Relaxed point defects in Mg3Al2Be12N12 (P-31m)

Each is one defect in a periodic cell, named by the atoms that it adds and removes. Nearby atoms may have rearranged, and its site needn't be the most stable one. Unless it was free, the lattice is the bulk crystal's, which may come from another functional.

One N vacancy (Al8Be48Mg12N47, net moment 1 μB), relaxed in r2SCAN:
115
Lattice="5.0252 8.7039 0 -10.0504 0 0 -7.5378 13.0558 9.8364" pbc="T T T"
Mg -7.527 1.452 0
Mg 0.004 2.894 0.01
Mg -7.535 4.351 0.002
Mg -2.513 4.353 0.009
Mg -5.021 5.808 0.008
Mg -2.503 7.254 0.004
Mg -5.019 8.703 0.007
N -8.357 2.914 1.415
N -3.325 2.924 1.408
N -5.877 4.349 1.416
N -0.852 4.355 1.42
N -8.349 5.78 1.406
N -3.333 5.788 1.417
N -5.839 7.274 1.412
N -0.796 7.251 1.36
N 1.67 8.704 1.394
N -5.838 10.131 1.415
N -0.797 10.158 1.357
N -3.316 8.703 1.478
Be -1.617 8.705 1.833
Be -6.669 2.846 1.876
Be -1.641 2.859 1.885
Be -9.254 4.35 1.885
Be -4.23 4.353 1.886
Be -6.667 5.844 1.884
Be -1.643 5.858 1.878
Be -4.142 7.219 1.904
Be 0.894 7.204 1.858
Be -6.744 8.703 1.882
Be -4.141 10.187 1.904
Be 0.893 10.204 1.858
Be -0.726 7.384 3.137
Be -0.726 10.024 3.138
Be -5.955 4.343 3.205
Be -10.979 4.36 3.205
Be -8.316 5.707 3.219
Be -3.294 5.722 3.219
Be -5.815 7.339 3.213
Be -8.488 8.704 3.209
Be -5.814 10.067 3.213
Be -3.294 11.685 3.22
Be 1.734 11.701 3.219
Be -3.459 8.703 3.297
N -6.647 5.88 3.664
N -11.672 5.956 3.656
N -9.146 7.162 3.654
N -4.154 7.154 3.671
N -6.802 8.703 3.662
N -9.146 10.246 3.654
N -4.154 10.253 3.671
N -6.647 11.527 3.665
N -1.621 11.452 3.655
N -4.288 13.06 3.665
N 0.737 13.052 3.664
Al -7.54 7.257 4.917
Al -7.539 10.152 4.916
Al -10.067 11.576 4.903
Al -5.035 11.613 4.921
Al -5.041 14.536 4.904
Al -0.01 14.498 4.92
Al -12.617 7.274 4.951
Al -2.567 10.132 4.951
N -8.278 8.705 6.168
N -10.953 10.227 6.165
N -5.927 10.248 6.178
N -8.435 11.512 6.168
N -3.414 11.514 6.175
N -10.794 13.049 6.162
N -5.772 13.062 6.167
N -8.436 14.595 6.178
N -3.413 14.601 6.165
N -5.93 15.88 6.167
N -0.899 15.866 6.175
N -13.356 8.702 6.256
Be -9.269 10.061 6.618
Be -11.784 11.69 6.615
Be -6.761 11.696 6.618
Be -9.116 13.048 6.61
Be -4.096 13.063 6.613
Be -11.787 14.417 6.617
Be -6.758 14.419 6.615
Be -4.246 16.053 6.619
Be -6.628 17.406 6.626
Be -1.578 17.409 6.622
Be -14.314 10.065 6.651
Be -9.286 16.042 6.65
Be -10.837 13.052 7.939
Be -13.434 14.555 7.945
Be -13.434 11.563 7.953
Be -8.405 11.56 7.95
Be -5.816 13.059 7.951
Be -8.404 14.544 7.958
Be -10.925 15.909 7.957
Be -5.894 15.92 7.957
Be -8.347 17.404 7.978
Be -3.304 17.411 7.952
Be -10.926 18.907 7.963
Be -5.893 18.895 7.951
N -11.736 11.62 8.412
N -6.716 11.628 8.432
N -14.222 13.06 8.419
N -9.194 13.051 8.421
N -11.74 14.485 8.414
N -6.711 14.489 8.43
N -9.235 15.962 8.45
N -4.204 15.98 8.418
N -11.711 17.409 8.429
N -6.686 17.406 8.438
N -9.238 18.849 8.445
N -4.201 18.839 8.423
Mg -12.545 13.056 9.803
Mg -10.041 14.504 9.83
Mg -12.559 15.964 9.826
Mg -7.533 18.853 9.828
Mg -5.016 20.308 9.825
